Relaxed surfaces of SbVO5 (P212121)

Miller indices refer to the conventional cell with roughly a = 9.4 Å, b = 9.0 Å, c = 5.0 Å. A slab's termination, or an adsorbate's site, needn't be the most stable one. Unless it was free, the lattice is the bulk crystal's, which may come from another functional.

A (201) slab (80 O, 16 Sb and 16 V atoms), relaxed in r2SCAN+rVV10:
112
Lattice="8.8717 0 0 0 13.7897 0 0 0 30.5012" pbc="T T F"
O 2.457 0.515 7.157
O 0.243 11.728 7.707
V 2.672 0.656 8.699
O 6.881 4.655 8.774
O 2.989 7.091 8.827
O 4.388 0.231 9.044
O 2.591 2.379 9.242
O 0.267 6.911 9.369
Sb 0.859 11.551 9.39
O 0.526 9.573 9.546
O 1.623 13.394 9.601
O 6.504 7.251 9.701
V 1.934 6.596 9.882
V 6.431 5.473 10.033
Sb 8.025 8.363 10.025
O 2.066 4.848 10.17
O 6.76 9.92 10.295
Sb 3.511 3.604 10.371
O 4.729 5.082 10.396
O 5.094 2.461 10.563
O 2.34 11.123 10.663
O 5.809 12.518 10.69
Sb 5.096 0.539 10.795
O 8.5 11.897 10.941
V 6.927 11.328 11.239
O 7.449 4.994 11.377
O 2.153 7.531 11.375
O 3.584 0.219 11.871
O 8.191 8.096 11.9
O 6.483 0.885 12.167
O 3.029 3.271 12.221
V 2.477 10.823 12.345
O 4.093 10.328 12.629
O 0.235 3.172 12.823
Sb 0.954 7.729 12.887
O 1.331 9.692 12.857
O 6.768 10.993 12.905
O 0.656 5.822 13.051
Sb 7.922 4.768 13.245
O 2.213 12.218 13.327
V 1.809 2.86 13.363
O 6.405 3.455 13.364
V 6.242 1.787 13.636
O 1.882 1.183 13.704
O 6.714 6.259 13.76
Sb 3.404 13.721 13.796
O 4.981 12.643 14.005
O 4.634 1.502 14.144
O 2.459 7.572 14.148
Sb 5.267 10.724 14.196
O 5.846 8.846 14.265
O 8.637 8.113 14.477
V 7.01 7.663 14.691
O 7.408 1.286 14.775
O 2.075 3.743 14.795
O 8.184 4.447 15.156
O 3.748 10.422 15.345
O 6.511 11.125 15.707
O 2.972 13.582 15.726
V 2.575 7.205 15.81
O 4.201 6.755 16.024
O 1.41 6.022 16.236
Sb 0.831 4.144 16.305
O 6.895 7.296 16.353
O 0.198 13.366 16.357
O 0.545 2.225 16.496
Sb 7.84 1.147 16.705
O 2.279 8.609 16.741
O 6.318 13.685 16.797
V 1.806 13.082 16.865
O 1.969 11.413 17.137
V 6.245 12.008 17.138
O 6.648 2.65 17.175
Sb 3.486 10.1 17.256
O 5.092 9.046 17.45
O 2.332 3.875 17.596
O 5.767 5.176 17.644
Sb 5.39 7.139 17.614
O 4.671 11.697 17.678
O 8.529 4.54 17.872
V 6.913 4.045 18.157
O 2.047 0.194 18.335
O 7.465 11.597 18.28
O 8.02 0.859 18.63
O 3.755 6.772 18.601
O 6.589 7.337 19.126
O 3.013 9.874 19.124
V 2.491 3.541 19.262
O 4.064 2.971 19.561
Sb 0.66 0.539 19.706
O 1.374 2.35 19.811
O 6.776 3.746 19.838
O 0.658 12.407 19.939
O 0.293 9.786 20.105
Sb 7.947 11.264 20.131
O 2.324 4.948 20.206
O 6.502 10.02 20.331
Sb 3.589 6.505 20.477
V 1.995 9.395 20.468
V 6.37 8.272 20.619
O 2.069 7.617 20.8
O 6.059 1.474 20.9
O 4.961 5.295 20.955
Sb 5.295 3.318 21.112
O 4.703 7.957 21.132
O 7.027 12.489 21.259
O 8.824 0.848 21.457
O 7.424 7.777 21.674
O 2.445 10.213 21.727
V 7.108 0.422 21.802
O 4.679 3.14 22.794
O 6.893 0.564 23.345

A (021) slab (80 O, 16 Sb and 16 V atoms), relaxed in r2SCAN+rVV10:
112
Lattice="9.4865 0 0 0 13.3743 0 0 0 29.7115" pbc="T T F"
O 9.482 12.684 7.046
O 7.692 10.876 8.206
V 8.602 12.391 8.317
O 0.95 1.485 8.414
O 4.79 9.623 8.462
O 2.215 4.473 8.726
O 7.412 0.342 8.783
O 8.647 6.603 8.759
O 1.874 7.116 9.15
Sb 1.544 2.83 9.445
Sb 3.186 5.861 9.742
O 4.588 7.123 9.684
V 0.177 7.339 9.708
V 4.958 8.898 9.84
O 9.335 9.046 9.783
O 5.567 1.871 9.901
O 4.621 4.441 9.916
O 9.359 11.876 9.85
Sb 7.997 10.407 10.117
O 6.624 9.052 10.371
Sb 6.53 0.237 10.467
O 2.954 2.413 10.723
V 4.603 2.981 10.783
O 0.282 3.454 10.75
O 6.635 11.731 10.763
O 3.9 9.762 10.956
O 0.083 6.481 11.271
O 2.729 5.513 11.543
O 4.935 0.077 11.709
O 7.64 1.15 11.706
O 8.555 10.307 12.047
O 2.004 8.25 12.083
O 5.104 3.128 12.386
V 9.298 3.628 12.417
O 7.668 4.11 12.446
O 1.796 10.967 12.469
Sb 1.447 6.514 12.661
Sb 3.219 9.602 12.756
V 0.182 11.152 12.993
O 9.312 12.828 13.035
O 0.803 4.718 13.245
O 4.642 8.234 13.192
O 9.431 2.201 13.331
O 5.493 5.63 13.297
O 4.47 11.086 13.272
V 4.979 12.698 13.255
Sb 8.013 0.801 13.599
Sb 6.269 3.908 13.846
O 6.618 12.774 13.784
O 0.204 7.258 13.998
O 2.841 6.351 14.076
V 4.492 6.791 14.083
O 3.962 0.259 14.273
O 6.766 2.093 14.3
O 2.722 9.386 14.628
O 0.051 10.453 14.559
O 7.465 4.79 15.083
O 4.794 3.723 15.152
O 8.705 0.543 15.438
O 2.023 12.083 15.411
V 9.235 7.386 15.629
O 7.584 7.825 15.635
O 4.947 6.919 15.713
O 1.875 1.402 15.927
Sb 1.526 10.269 15.866
Sb 3.269 0.001 16.113
O 9.213 3.09 16.439
O 0.75 8.547 16.415
O 4.687 11.975 16.381
V 0.236 1.478 16.457
O 9.386 5.943 16.519
O 5.546 9.458 16.467
O 4.569 1.349 16.677
V 4.925 3.025 16.719
Sb 7.962 4.575 16.955
Sb 6.19 7.663 17.05
O 6.539 3.21 17.243
O 2.925 10.066 17.266
V 4.554 10.548 17.294
O 0.361 11.048 17.325
O 6.748 5.927 17.629
O 3.812 3.87 17.664
O 0.192 0.725 18.003
O 2.897 13.026 18.006
O 7.473 8.663 18.169
O 4.826 7.696 18.44
O 8.643 4.414 18.755
O 1.892 2.445 18.949
V 9.346 11.196 18.928
O 5.025 10.723 18.961
O 7.698 11.764 18.989
Sb 1.787 0.565 19.244
O 1.881 5.125 19.34
Sb 3.254 3.769 19.594
O 9.364 9.735 19.795
O 0.823 12.306 19.811
O 4.616 2.3 19.861
O 4.591 5.13 19.928
V 0.215 5.278 19.871
V 4.92 6.838 20.003
O 9.331 7.053 20.027
Sb 7.929 8.315 19.969
Sb 6.287 11.346 20.267
O 6.618 7.06 20.562
O 2.669 0.46 20.929
O 3.903 7.573 20.952
O 6.958 9.704 20.986
O 0.047 4.554 21.25
O 5.694 12.691 21.297
V 3.859 1.785 21.394
O 2.949 3.301 21.505
O 4.739 1.493 22.665
